Relaxed structures from a DFT study of interstitial B at the metastable form of the Σ5 (310)[001] symmetric tilt grain boundary in θ-CuAl2

They can include metastable forms and reference structures, such as a clean host or a free molecule. Learned potentials proposed many of the starting structures, and made any amorphous part.

A periodic cell (Al64BCu32), relaxed in r2SCAN:
97
Lattice="12.0028 0 0 0 12.0028 0 0 0 9.5995" pbc="T T T"
Cu 6.189 0.039 1.182
Cu 9.162 2.999 1.19
Cu 3.153 3.074 1.185
Cu 0.107 5.994 1.178
Cu 6.115 6.046 1.192
Cu 9.113 8.995 1.183
Cu 3.059 9.103 1.21
Cu 0.218 11.946 1.214
Al 10.135 0.939 2.393
Al 4.385 1.268 2.394
Al 1.118 2.079 2.398
Al 7.135 2.086 2.393
Al 11.192 3.945 2.39
Al 5.203 4.018 2.393
Al 2.173 5.075 2.392
Al 8.169 5.054 2.394
Al 10.065 6.949 2.391
Al 4.055 7.015 2.393
Al 1.091 7.879 2.391
Al 7.063 8.075 2.393
B 1.126 10.001 2.38
Al 5.193 10.004 2.392
Al 11.004 9.976 2.398
Al 8.194 11.065 2.392
Al 2.585 11.476 2.401
Cu 6.191 0.039 3.602
Cu 9.164 2.998 3.593
Cu 3.157 3.073 3.605
Cu 0.105 5.993 3.601
Cu 6.114 6.047 3.595
Cu 9.111 8.994 3.604
Cu 3.061 9.102 3.574
Cu 0.215 11.954 3.58
Al 2.194 1.01 4.82
Al 8.216 0.967 4.804
Al 11.201 2.027 4.796
Al 1.089 3.955 4.792
Al 7.113 3.999 4.797
Al 10.08 5.046 4.79
Al 4.081 5.101 4.807
Al 2.158 6.979 4.816
Al 8.159 6.964 4.794
Al 5.138 8.082 4.793
Al 1.021 9.906 4.822
Al 7.069 9.973 4.793
Al 10.096 11.047 4.816
Al 4.127 11.085 4.815
Al 5.221 2.104 4.853
Al 11.131 8.013 4.859
Cu 6.142 0.026 5.996
Cu 3.14 3.027 5.999
Cu 9.146 3.014 5.994
Cu 0.118 5.976 5.999
Cu 6.127 6.03 5.997
Cu 3.106 9.034 5.982
Cu 9.095 9.007 6.001
Cu 0.145 11.99 5.986
Al 4.069 0.952 7.191
Al 10.111 0.96 7.192
Al 1.087 2.041 7.196
Al 7.106 2.069 7.191
Al 11.189 3.937 7.19
Al 5.182 3.991 7.194
Al 2.177 5.068 7.193
Al 8.169 5.055 7.192
Al 4.073 6.992 7.192
Al 10.067 6.951 7.192
Al 1.066 8.036 7.192
Al 7.055 8.074 7.192
Al 11.158 9.948 7.195
Al 5.159 9.978 7.191
Al 2.17 11.058 7.193
Al 8.181 11.066 7.193
Cu 6.141 0.026 8.389
Cu 3.14 3.024 8.39
Cu 9.145 3.013 8.388
Cu 0.118 5.976 8.381
Cu 6.127 6.032 8.39
Cu 3.107 9.032 8.4
Cu 9.092 9.007 8.384
Cu 0.144 11.993 8.404
Al 5.218 2.105 9.536
Al 11.127 8.011 9.523
Al 2.194 1.007 9.573
Al 8.216 0.965 9.581
Al 11.198 2.023 9.591
Al 1.088 3.955 9.591
Al 7.112 3.996 9.586
Al 10.08 5.046 9.587
Al 4.081 5.098 9.58
Al 2.158 6.976 9.565
Al 8.16 6.965 9.593
Al 5.139 8.083 9.595
Al 1.018 9.907 9.556
Al 7.07 9.974 9.593
Al 10.097 11.046 9.574
Al 4.123 11.085 9.57

A periodic cell (Al64BCu32), relaxed in r2SCAN:
97
Lattice="12.0028 0 0 0 12.0028 0 0 0 9.5995" pbc="T T T"
Al 2.101 0.906 0.046
Al 5.046 2.048 0.009
Al 6.966 3.948 0.014
Al 9.926 5.089 0.041
Al 8.04 6.979 0.025
Al 11.069 8.03 0.012
Al 5.067 8.052 0.015
Al 0.963 9.953 0.012
Al 6.976 9.96 0.021
Al 3.995 11.027 0.025
Al 3.982 5.046 0.06
Al 2.059 6.967 0.062
Al 1.078 4.057 0.589
Cu 6.034 0.004 1.218
Cu 0.017 0.056 1.177
Cu 9.074 3.004 1.178
Cu 6.027 6.007 1.229
Cu 3.019 9.011 1.229
Cu 9.024 9.02 1.218
Cu 3.11 2.984 1.275
Cu 0 6.089 1.275
Al 3.995 0.943 2.434
Al 9.98 0.962 2.361
Al 7.003 2.048 2.395
Al 8.064 5.043 2.4
Al 4.047 7.031 2.433
Al 9.966 6.981 2.436
Al 6.981 8.063 2.421
Al 5.075 9.967 2.423
Al 11.067 9.986 2.395
Al 2.053 11.051 2.399
Al 8.07 11.057 2.424
Al 1.009 2.032 2.468
Al 5.112 3.965 2.454
Al 11.054 3.989 2.469
Al 0.977 8.094 2.455
Al 2.203 5.189 2.631
Cu 0.015 0.007 3.586
Cu 6.027 0.01 3.617
Cu 3.058 3.01 3.647
Cu 9.023 3.003 3.588
Cu 0.027 6.042 3.648
Cu 6.041 6.021 3.635
Cu 3.034 9.025 3.634
Cu 9.027 9.013 3.617
Al 2.099 0.924 4.772
Al 8.056 0.956 4.805
Al 5.087 2.045 4.835
Al 11.061 2.044 4.762
Al 0.982 3.966 4.787
Al 6.975 3.961 4.8
Al 9.947 5.088 4.773
Al 8.058 6.977 4.833
Al 5.079 8.066 4.848
Al 11.064 8.069 4.834
Al 0.977 9.965 4.798
Al 6.978 9.963 4.811
Al 3.988 11.044 4.83
Al 9.974 11.045 4.802
Al 3.998 5.055 4.861
Al 2.067 6.98 4.862
Cu 3.042 2.986 6.024
Cu 8.989 2.982 5.985
Cu 0.002 6.024 6.024
Cu 6.018 5.997 6.034
Cu 3.009 9.003 6.034
Cu 9.016 9.001 6.02
Cu 6.014 11.998 6.02
Cu 11.996 11.978 5.985
Al 0.994 1.923 7.046
Al 10.94 3.978 7.048
Al 9.94 0.926 7.206
Al 3.952 0.959 7.233
Al 6.934 2.059 7.212
Al 2.054 5.04 7.195
Al 8.048 5.044 7.219
Al 9.983 6.939 7.233
Al 3.964 6.95 7.233
Al 6.969 8.046 7.225
Al 11.078 9.92 7.212
Al 5.061 9.954 7.224
Al 2.053 11.035 7.217
Al 8.047 11.032 7.219
Al 5.008 3.962 7.265
Al 0.975 7.993 7.269
B 0.569 3.556 8.312
Cu 6.002 0.006 8.418
Cu 9.004 2.991 8.391
Cu 6.008 5.999 8.428
Cu 3.012 8.996 8.429
Cu 9.025 8.986 8.417
Cu 0.005 11.991 8.392
Cu 2.841 3.019 8.457
Cu 0.035 5.828 8.459
Al 11.184 2.169 9.523
Al 8.058 0.956 9.595
Al 9.975 11.044 9.595

A periodic cell (Al64BCu32), relaxed in r2SCAN:
97
Lattice="12.0028 0 0 0 12.0028 0 0 0 9.5995" pbc="T T T"
Al 8.129 0.888 0.032
Al 2.076 0.958 0
Al 11.059 2.029 0.027
Al 5.026 2.071 0.021
Al 0.931 3.95 0.012
Al 6.952 3.992 0.023
Al 2.034 6.982 0.004
Al 11.069 8.032 0.003
Al 5.067 8.085 0.014
Al 0.987 9.946 -0.001
Al 6.989 9.965 0.021
Al 3.931 5.088 0.06
Al 10.023 10.997 0.068
Cu 6.043 0.015 1.19
Cu 3.006 3.01 1.204
Cu 9.001 2.974 1.192
Cu 0 5.997 1.202
Cu 6.009 6.011 1.205
Cu 3.021 9.014 1.203
Cu 9.027 8.964 1.208
Cu 0.057 11.989 1.211
Al 9.994 0.933 2.401
Al 3.989 0.957 2.397
Al 0.967 2.047 2.399
Al 6.981 2.039 2.398
Al 5.078 3.94 2.401
Al 11.039 3.943 2.4
Al 8.059 5.026 2.402
Al 2.043 5.053 2.4
Al 9.958 6.924 2.401
Al 3.961 6.968 2.4
Al 0.981 8.038 2.4
Al 6.972 8.049 2.4
Al 11.082 9.933 2.401
Al 5.072 9.98 2.4
Al 8.083 11.027 2.398
Al 2.094 11.057 2.402
Cu 6.042 0.017 3.606
Cu 3.006 3.009 3.596
Cu 9.004 2.972 3.611
Cu 0 5.997 3.596
Cu 6.007 6.012 3.597
Cu 3.022 9.014 3.596
Cu 9.028 8.963 3.592
Cu 0.053 11.99 3.594
Al 3.93 5.086 4.742
Al 10.022 10.995 4.734
Al 8.126 0.89 4.77
Al 2.076 0.958 4.801
Al 11.058 2.03 4.78
Al 5.026 2.068 4.776
Al 0.932 3.951 4.787
Al 6.952 3.992 4.775
Al 9.953 5.008 4.799
Al 8.06 6.939 4.8
Al 2.035 6.98 4.794
Al 11.07 8.032 4.798
Al 5.067 8.087 4.787
Al 0.988 9.945 4.8
Al 6.989 9.963 4.773
Al 4.01 11.066 4.799
Cu 6.086 0.084 6.015
Cu 8.934 2.929 6.018
Cu 2.959 3.026 5.989
Cu 11.987 5.985 5.998
Cu 5.994 6.058 5.991
Cu 3.033 9.031 5.998
Cu 9.04 8.98 5.988
Cu 0.041 11.978 5.99
Al 3.956 0.987 7.197
B 8.029 0.993 7.204
Al 10.151 0.952 7.201
Al 0.957 2.046 7.197
Al 6.561 2.457 7.188
Al 11.018 3.927 7.2
Al 4.764 4.252 7.201
Al 2.012 5.072 7.199
Al 8.03 5.062 7.203
Al 9.957 6.931 7.2
Al 3.944 7.002 7.202
Al 0.981 8.039 7.199
Al 6.975 8.061 7.201
Al 11.084 9.936 7.202
Al 5.091 10.003 7.199
Al 8.066 10.872 7.198
Al 2.089 11.06 7.204
Cu 6.087 0.087 8.38
Cu 8.932 2.927 8.382
Cu 2.958 3.023 8.409
Cu 11.987 5.985 8.401
Cu 5.993 6.059 8.412
Cu 3.035 9.03 8.402
Cu 9.041 8.979 8.411
Cu 0.037 11.98 8.413
Al 9.953 5.006 9.598
Al 8.062 6.939 9.598
Al 4.01 11.066 9.596

A periodic cell (Al64BCu32), relaxed in r2SCAN:
97
Lattice="12.0028 0 0 0 12.0028 0 0 0 9.5995" pbc="T T T"
Al 2.061 0.996 0
Al 5.028 2.033 0.002
Al 11.034 2.053 0
Al 0.914 3.993 0
Al 3.922 5.053 0.001
Al 2.051 6.982 -0.001
Al 7.863 6.953 0.005
Al 11.446 8.455 0.007
Al 6.994 9.919 0
Al 1.244 10.249 0.001
Al 3.994 11.067 0
Al 9.979 11.06 0.006
Cu 0.015 0.051 1.212
Cu 2.972 3.025 1.203
Cu 8.966 2.971 1.209
Cu 5.969 5.973 1.211
Cu 11.921 6.081 1.181
Cu 9.076 8.931 1.187
Cu 3.05 9.021 1.209
Cu 6.022 11.98 1.2
Al 9.95 0.933 2.4
Al 3.972 0.977 2.405
Al 6.939 2.024 2.397
Al 0.939 2.079 2.415
Al 5.017 3.942 2.401
Al 11.019 3.957 2.423
Al 1.996 5.06 2.4
Al 9.882 6.884 2.432
Al 3.927 6.951 2.4
Al 6.954 8.025 2.424
Al 0.985 8.062 2.422
Al 5.074 9.948 2.411
Al 11.055 9.991 2.428
Al 8.059 11.008 2.403
Al 7.989 4.991 2.466
Al 2.079 11.086 2.46
Cu 12.001 0.005 3.606
Cu 2.986 3.008 3.604
Cu 8.979 2.954 3.606
Cu 5.952 5.985 3.608
Cu 11.968 6.011 3.59
Cu 3.001 9.007 3.604
Cu 9.006 8.969 3.594
Cu 6.005 11.995 3.601
Al 8.048 0.915 4.798
Al 2.04 0.969 4.801
Al 5.027 2.033 4.799
Al 11.039 2.046 4.8
Al 6.925 3.93 4.799
Al 0.931 3.971 4.8
Al 9.927 5.014 4.799
Al 3.914 5.052 4.8
Al 8.015 6.926 4.802
Al 2.017 6.956 4.798
Al 5.039 8.044 4.8
Al 11.031 8.035 4.8
Al 0.927 9.934 4.799
Al 6.969 9.941 4.8
Al 9.948 11.022 4.803
Al 3.964 11.05 4.799
Cu 12.001 0.002 5.998
Cu 2.985 3.01 5.997
Cu 8.98 2.954 5.988
Cu 5.95 5.986 5.992
Cu 11.968 6.011 6.008
Cu 3 9.008 5.996
Cu 9.006 8.971 6.011
Cu 6.004 11.994 5.996
Al 7.985 4.989 7.13
Al 2.077 11.087 7.143
Al 9.949 0.933 7.198
Al 3.971 0.974 7.193
Al 6.938 2.025 7.194
Al 0.939 2.076 7.187
Al 5.018 3.943 7.2
Al 11.02 3.954 7.172
Al 1.997 5.061 7.202
Al 9.879 6.885 7.163
Al 3.928 6.952 7.2
Al 6.956 8.024 7.182
Al 0.982 8.063 7.177
Al 5.074 9.946 7.189
Al 11.055 9.988 7.18
Al 8.056 11.004 7.198
Cu 0.011 0.052 8.392
Cu 2.973 3.024 8.399
Cu 8.968 2.972 8.385
Cu 5.971 5.974 8.39
Cu 11.92 6.081 8.417
Cu 9.079 8.925 8.421
Cu 3.047 9.02 8.389
Cu 6.021 11.98 8.397
Al 8.05 0.924 9.597
Al 6.923 3.927 9.597
Al 9.952 4.857 9.597
B 9.988 6.978 9.59
Al 5.052 8.043 9.598

A periodic cell (Al112BCu56), relaxed in r2SCAN with the first 24 atoms held:
169
Lattice="9.5995 0 0 -2.3999 9.4891 0 0 0 26.8257" pbc="T T T"
Al 3.6 2.923 0.104
Al 8.4 2.923 0.104
Al -1.199 8.609 0.603
Al 3.6 8.609 0.603
Al 1.2 2.203 1.254
Al 6 2.203 1.254
Cu 0.021 4.552 1.333
Cu 2.38 4.552 1.333
Cu 4.82 4.552 1.333
Cu 7.179 4.552 1.333
Al 3.6 0.436 1.421
Al 8.4 0.436 1.421
Al 1.2 6.786 1.358
Al 6 6.786 1.358
Al 1.2 6.831 25.486
Al 6 6.831 25.486
Al 1.2 3.562 25.773
Al 6 3.562 25.773
Cu 0.025 1.041 26.032
Cu 2.376 1.041 26.032
Cu 4.824 1.041 26.032
Cu 7.175 1.041 26.032
Al -1.199 5.928 26.422
Al 3.6 5.928 26.422
Al 3.594 2.865 2.877
Al 8.395 2.865 2.878
Al -1.196 6.107 2.88
Al 3.6 6.106 2.881
Cu 0.004 8.327 2.976
Cu 2.402 8.325 2.979
Cu 4.801 8.329 2.973
Cu 7.203 8.324 2.973
Al 1.201 0.989 3.53
Al 5.996 0.991 3.53
Al 1.199 4.279 3.552
Al 5.997 4.279 3.551
Al 1.202 6.736 4.631
Al 5.996 6.742 4.62
Al 3.598 0.344 4.724
Al 8.399 0.345 4.715
Cu -0.007 2.612 5.06
Cu 2.396 2.611 5.065
Cu 4.792 2.616 5.059
Cu 7.196 2.611 5.067
Al -1.196 4.864 5.29
Al 3.595 4.867 5.293
Al -1.197 8.062 5.275
Al 3.603 8.068 5.279
Al 1.19 0.961 6.573
Al 5.982 0.969 6.58
Al 1.19 4.21 6.649
Al 5.994 4.213 6.648
Cu 0 6.447 6.891
Cu 2.395 6.449 6.888
Cu 7.199 6.447 6.873
Cu 4.797 6.455 6.869
Al 5.99 8.691 7.149
Al 1.197 8.689 7.151
Al 3.591 2.376 7.283
Al 8.388 2.381 7.286
Al -1.19 4.806 8.446
Al 3.592 4.815 8.449
Al -1.207 8.043 8.446
Al 3.593 8.03 8.464
Cu -0.021 0.743 8.797
Cu 4.783 0.741 8.83
Cu 2.402 0.754 8.815
Cu 7.182 0.767 8.824
Al 1.216 2.99 9.045
Al 5.96 3.004 9.043
Al 1.206 6.131 9.14
Al 5.982 6.213 9.099
Al 1.193 8.545 10.357
Al 5.954 8.605 10.377
Al 8.407 2.27 10.462
Al 3.643 2.172 10.605
Cu 7.219 4.624 10.643
Cu -0.008 4.495 10.745
Cu 4.793 4.552 10.659
Cu 2.423 4.482 10.753
Al 3.578 6.843 10.819
Al -1.198 6.851 10.799
Al 1.181 0.326 10.965
Al 5.983 0.497 11.037
Al 1.198 2.688 12.024
Al 6.16 3.018 12.066
Al 1.187 6.049 12.249
Al 5.928 6.036 12.26
B 4.721 1.59 12.636
Cu -0.024 8.358 12.627
Cu 4.784 8.428 12.626
Cu 7.138 8.407 12.637
Cu 2.344 8.671 12.692
Al 3.563 3.519 12.96
Al 8.522 3.479 13.041
Al -1.255 6.458 13.472
Al 3.518 6.584 13.505
Al 8.35 0.793 14.055
Al 3.47 0.737 14.194
Cu 7.094 4.778 14.637
Al 5.846 2.515 14.669
Al 1.125 2.65 14.74
Cu 2.313 4.898 14.694
Cu 4.75 4.861 14.686
Al 1.127 7.23 14.666
Al 5.951 7.174 14.666
Cu -0.052 4.883 14.795
Al 3.582 8.939 14.95
Al -1.29 8.961 14.859
Al 8.306 3.344 16.32
Al 3.541 3.36 16.291
Al -1.25 6.549 16.274
Al 3.554 6.514 16.288
Cu -0.07 1.128 16.391
Cu 2.323 1.147 16.403
Cu 4.729 1.124 16.444
Cu 7.125 1.135 16.383
Al 5.947 5.167 16.925
Al 1.134 8.465 16.936
Al 5.931 8.463 16.917
Al 1.15 5.171 16.966
Al 1.144 2.729 18.052
Al 5.945 2.734 18.055
Al -1.269 9.114 18.127
Al 3.543 9.11 18.14
Cu 7.152 6.84 18.447
Cu 2.354 6.843 18.465
Cu 4.753 6.847 18.467
Cu -0.051 6.859 18.473
Al 3.546 1.425 18.709
Al 8.346 1.425 18.692
Al 3.558 4.604 18.707
Al 8.365 4.608 18.712
Al 1.168 8.516 19.963
Al 5.969 8.514 19.955
Al 1.156 5.274 20.075
Al 5.961 5.28 20.075
Cu -0.032 3.044 20.32
Cu 2.367 3.052 20.315
Cu 4.767 3.052 20.318
Cu 7.165 3.054 20.309
Al 1.175 0.817 20.54
Al 5.976 0.82 20.544
Al -1.234 7.109 20.684
Al 3.571 7.107 20.688
Al 3.574 1.478 21.893
Al 8.373 1.479 21.89
Al 3.588 4.698 21.902
Al 8.386 4.7 21.897
Cu -0.024 8.759 22.184
Cu 2.39 8.764 22.184
Cu 4.777 8.761 22.179
Cu 7.189 8.764 22.182
Al 1.191 6.515 22.456
Al 5.988 6.515 22.456
Al 1.184 3.364 22.57
Al 5.984 3.366 22.568
Al 1.195 0.933 23.759
Al 5.993 0.934 23.758
Al -1.205 7.28 23.872
Al 3.598 7.281 23.874
Al 3.602 2.701 24.243
Al 8.4 2.699 24.241
Cu -0.01 5.019 24.172
Cu 2.404 5.016 24.165
Cu 4.79 5.02 24.171
Cu 7.205 5.017 24.164
Al 1.191 9.148 24.343
Al 5.989 9.147 24.341

A periodic cell (Al112BCu56), relaxed in r2SCAN with the first 24 atoms held:
169
Lattice="9.5995 0 0 -2.3999 9.4891 0 0 0 26.8257" pbc="T T T"
Al 3.6 2.923 0.104
Al 8.4 2.923 0.104
Al -1.199 8.609 0.603
Al 3.6 8.609 0.603
Al 1.2 2.203 1.254
Al 6 2.203 1.254
Cu 0.021 4.552 1.333
Cu 2.38 4.552 1.333
Cu 4.82 4.552 1.333
Cu 7.179 4.552 1.333
Al 3.6 0.436 1.421
Al 8.4 0.436 1.421
Al 1.2 6.786 1.358
Al 6 6.786 1.358
Al 1.2 6.831 25.486
Al 6 6.831 25.486
Al 1.2 3.562 25.773
Al 6 3.562 25.773
Cu 0.025 1.041 26.032
Cu 2.376 1.041 26.032
Cu 4.824 1.041 26.032
Cu 7.175 1.041 26.032
Al -1.199 5.928 26.422
Al 3.6 5.928 26.422
Al 3.587 2.862 2.875
Al 8.389 2.862 2.874
Al -1.202 6.101 2.884
Al 3.597 6.1 2.883
Cu -0.007 8.322 2.977
Cu 2.394 8.313 2.973
Cu 4.795 8.32 2.968
Cu 7.195 8.317 2.982
Al 1.184 0.983 3.523
Al 5.984 0.975 3.523
Al 5.989 4.271 3.549
Al 1.19 4.269 3.552
Al 1.18 6.727 4.632
Al 5.986 6.726 4.626
Al 3.589 0.329 4.714
Al 8.384 0.333 4.713
Cu -0.022 2.602 5.061
Cu 2.38 2.594 5.062
Cu 4.777 2.6 5.052
Cu 7.181 2.599 5.051
Al 3.576 4.847 5.291
Al -1.22 4.851 5.292
Al -1.215 8.047 5.287
Al 3.584 8.034 5.269
Al 5.968 0.936 6.537
Al 1.165 0.953 6.571
Al 5.974 4.191 6.638
Al 1.173 4.186 6.656
Cu -0.028 6.416 6.896
Cu 2.37 6.418 6.893
Cu 4.772 6.417 6.885
Cu 7.169 6.425 6.886
Al 1.166 8.653 7.136
Al 5.966 8.659 7.136
Al 3.575 2.366 7.272
Al 8.364 2.373 7.272
Al 3.557 4.787 8.475
Al 8.362 4.788 8.475
Al -1.238 8.008 8.452
Al 3.569 8.001 8.458
Cu -0.05 0.743 8.803
Cu 2.372 0.734 8.805
Cu 4.761 0.71 8.761
Cu 7.163 0.723 8.756
Al 5.963 2.982 9.014
Al 1.157 2.991 9.052
Al 1.164 6.14 9.146
Al 5.961 6.15 9.133
Al 5.957 8.562 10.345
Al 3.604 2.272 10.39
Al 8.307 2.264 10.419
Al 1.165 8.557 10.352
Cu 4.753 4.504 10.715
Cu 7.154 4.513 10.724
Cu -0.06 4.514 10.756
Cu 2.367 4.494 10.756
Al -1.286 6.827 10.815
Al 3.598 6.813 10.824
Al 5.967 0.35 10.928
Al 1.153 0.366 10.909
Al 5.943 2.678 12.025
Al 1.144 2.794 12.083
Al 1.153 6.113 12.222
Al 5.944 5.87 12.404
Cu 4.785 8.425 12.608
Cu 2.336 8.477 12.628
Cu -0.022 8.543 12.66
Cu 7.14 8.516 12.65
Al 3.627 3.618 12.964
Al 8.263 3.583 12.968
B 1.16 0.858 13.081
Al -1.23 6.568 13.504
Al 3.535 6.564 13.517
Al 8.417 0.938 13.963
Al 3.518 0.953 13.979
Al 5.958 2.728 14.744
Cu -0.009 4.851 14.672
Cu 2.336 4.863 14.716
Cu 7.134 4.956 14.74
Al 1.147 7.228 14.665
Al 5.958 7.299 14.67
Al 1.173 2.549 14.751
Cu 4.77 4.957 14.762
Al 3.561 9.064 14.793
Al -1.235 9.017 14.962
Cu 7.172 1.166 16.345
Al 3.571 3.367 16.297
Al 8.359 3.382 16.283
Al -1.219 6.53 16.294
Al 3.565 6.634 16.276
Cu 4.775 1.158 16.357
Cu -0.035 1.177 16.466
Cu 2.38 1.155 16.459
Al 1.179 5.197 16.949
Al 1.174 8.492 16.934
Al 5.958 5.204 16.971
Al 5.982 8.513 16.953
Al 5.981 2.753 18.043
Al 1.185 2.766 18.079
Al 3.573 9.158 18.116
Al -1.218 9.148 18.173
Cu -0.019 6.874 18.463
Cu 2.386 6.874 18.459
Cu 4.778 6.892 18.468
Cu 7.182 6.881 18.466
Al 3.589 1.455 18.705
Al 8.372 1.462 18.706
Al 3.59 4.631 18.707
Al 8.386 4.629 18.702
Al 1.195 8.541 19.957
Al 5.992 8.55 19.963
Al 1.189 5.305 20.072
Al 5.983 5.307 20.076
Cu -0.007 3.082 20.327
Cu 2.395 3.082 20.331
Cu 4.793 3.072 20.314
Cu 7.193 3.081 20.314
Al 6 0.843 20.539
Al 1.199 0.85 20.566
Al -1.208 7.132 20.684
Al 3.594 7.129 20.685
Al 3.604 1.496 21.893
Al 8.393 1.5 21.893
Al 3.604 4.721 21.904
Al 8.4 4.721 21.906
Cu -0.005 8.776 22.182
Cu 2.406 8.78 22.18
Cu 4.794 8.779 22.181
Cu 7.205 8.779 22.188
Al 1.2 6.531 22.462
Al 5.999 6.53 22.46
Al 1.196 3.38 22.577
Al 5.999 3.375 22.569
Al 1.2 0.944 23.76
Al 6.001 0.944 23.758
Al -1.196 7.291 23.876
Al 3.607 7.291 23.869
Al 3.601 2.707 24.244
Al 8.404 2.708 24.244
Cu -0.004 5.028 24.171
Cu 2.41 5.026 24.169
Cu 4.795 5.025 24.17
Cu 7.209 5.024 24.168
Al 5.997 9.15 24.345
Al 1.199 9.15 24.341

A periodic cell (Al112BCu56), relaxed in r2SCAN with the first 24 atoms held:
169
Lattice="9.5995 0 0 -2.3999 9.4891 0 0 0 26.8257" pbc="T T T"
Al 3.6 2.923 0.104
Al 8.4 2.923 0.104
Al -1.199 8.609 0.603
Al 3.6 8.609 0.603
Al 1.2 2.203 1.254
Al 6 2.203 1.254
Cu 0.021 4.552 1.333
Cu 2.38 4.552 1.333
Cu 4.82 4.552 1.333
Cu 7.179 4.552 1.333
Al 3.6 0.436 1.421
Al 8.4 0.436 1.421
Al 1.2 6.786 1.358
Al 6 6.786 1.358
Al 1.2 6.831 25.486
Al 6 6.831 25.486
Al 1.2 3.562 25.773
Al 6 3.562 25.773
Cu 0.025 1.041 26.032
Cu 2.376 1.041 26.032
Cu 4.824 1.041 26.032
Cu 7.175 1.041 26.032
Al -1.199 5.928 26.422
Al 3.6 5.928 26.422
Al 3.588 2.857 2.87
Al 8.388 2.854 2.87
Al -1.203 6.09 2.888
Al 3.595 6.089 2.888
Cu -0.004 8.309 2.971
Cu 2.396 8.303 2.973
Cu 4.795 8.306 2.969
Cu 7.194 8.303 2.975
Al 1.186 0.962 3.517
Al 5.988 0.96 3.515
Al 1.19 4.251 3.549
Al 5.992 4.254 3.551
Al 1.186 6.706 4.626
Al 5.987 6.708 4.633
Al 3.587 0.31 4.707
Al 8.387 0.309 4.709
Cu 4.779 2.576 5.049
Cu -0.022 2.578 5.053
Cu 2.382 2.573 5.05
Cu 7.182 2.572 5.051
Al 3.581 4.819 5.288
Al 8.378 4.821 5.285
Al -1.212 8.004 5.28
Al 3.589 8.006 5.276
Al 1.165 0.91 6.54
Al 5.976 0.909 6.539
Al 1.176 4.144 6.66
Al 5.978 4.141 6.66
Cu -0.026 6.366 6.89
Cu 2.377 6.378 6.883
Cu 4.777 6.375 6.892
Cu 7.172 6.372 6.896
Al 1.168 8.607 7.112
Al 5.968 8.611 7.116
Al 3.573 2.323 7.261
Al 8.368 2.319 7.272
Al 3.577 4.733 8.465
Al 8.356 4.724 8.484
Al -1.241 7.953 8.454
Al 3.574 7.95 8.464
Cu 2.367 0.677 8.746
Cu -0.046 0.667 8.77
Cu 4.763 0.676 8.751
Cu 7.173 0.67 8.77
Al 1.151 2.904 9.054
Al 5.975 2.917 9.058
Al 1.168 6.033 9.128
Al 5.971 6.079 9.155
Al 1.163 8.492 10.228
Al 3.561 2.175 10.437
Al 5.964 8.518 10.361
Al 8.359 2.134 10.507
Cu 2.36 4.424 10.716
Cu 4.759 4.429 10.726
Cu -0.049 4.411 10.75
Cu 7.174 4.415 10.764
Al -1.28 6.705 10.802
Al 3.607 6.705 10.822
Al 1.193 0.339 10.921
Al 5.939 0.347 10.925
Al 1.185 2.65 12.116
Al 5.928 2.658 12.128
Al 1.174 5.811 12.423
Al 5.947 5.829 12.416
Cu -0.024 8.255 12.416
Cu 2.35 8.268 12.424
Cu 4.786 8.495 12.63
Cu 7.146 8.5 12.637
Al 3.549 3.772 12.933
Al 3.561 0.975 12.983
Al 8.364 3.591 13.024
Al -1.263 6.59 13.529
Al 3.584 6.634 13.577
Al 8.365 0.926 14.008
Al 1.15 7.35 14.635
Al 5.968 7.336 14.663
Al 1.149 2.782 14.804
Al 5.98 2.768 14.81
Cu -0.016 5 14.768
Cu 2.338 5.008 14.776
Cu 4.778 4.973 14.775
Cu 7.139 4.974 14.767
Al -1.101 9.14 14.761
Al 3.429 9.155 14.761
B 3.565 0.077 15.023
Al 8.364 3.417 16.305
Al 3.555 3.459 16.345
Al -1.269 6.708 16.277
Al 3.613 6.71 16.294
Cu -0.026 1.193 16.359
Cu 2.37 1.239 16.438
Cu 4.765 1.239 16.445
Cu 7.162 1.179 16.365
Al 5.979 8.537 16.944
Al 1.169 5.255 16.986
Al 5.971 5.252 16.987
Al 1.179 8.587 17.035
Al 1.176 2.802 18.067
Al 5.981 2.794 18.071
Al -1.25 9.208 18.154
Al 3.601 9.205 18.157
Cu -0.025 6.941 18.455
Cu 2.386 6.94 18.46
Cu 4.784 6.926 18.492
Cu 7.183 6.918 18.483
Al 8.38 1.499 18.682
Al 3.586 4.692 18.741
Al 8.388 4.675 18.704
Al 3.575 1.507 18.75
Al 1.192 8.584 19.986
Al 5.997 8.592 19.965
Al 5.993 5.345 20.088
Al 1.18 5.351 20.066
Cu -0.011 3.116 20.316
Cu 2.389 3.13 20.336
Cu 4.794 3.117 20.335
Cu 7.193 3.115 20.322
Al 1.195 0.887 20.564
Al 5.999 0.883 20.566
Al -1.21 7.162 20.691
Al 3.59 7.164 20.695
Al 3.596 1.524 21.898
Al 8.397 1.528 21.891
Al 8.397 4.749 21.91
Al 3.6 4.751 21.917
Cu -0.008 8.801 22.19
Cu 2.408 8.805 22.193
Cu 4.795 8.804 22.185
Cu 7.205 8.807 22.188
Al 1.203 6.555 22.463
Al 6.002 6.555 22.475
Al 1.193 3.39 22.578
Al 5.999 3.393 22.58
Al 1.202 0.962 23.764
Al 6 0.962 23.765
Al -1.199 7.307 23.878
Al 3.604 7.309 23.879
Al 8.402 2.72 24.245
Cu -0.004 5.038 24.168
Cu 2.408 5.037 24.172
Cu 4.794 5.038 24.176
Cu 7.209 5.036 24.174
Al 3.601 2.719 24.251
Al 1.199 9.155 24.347
Al 5.999 9.155 24.346
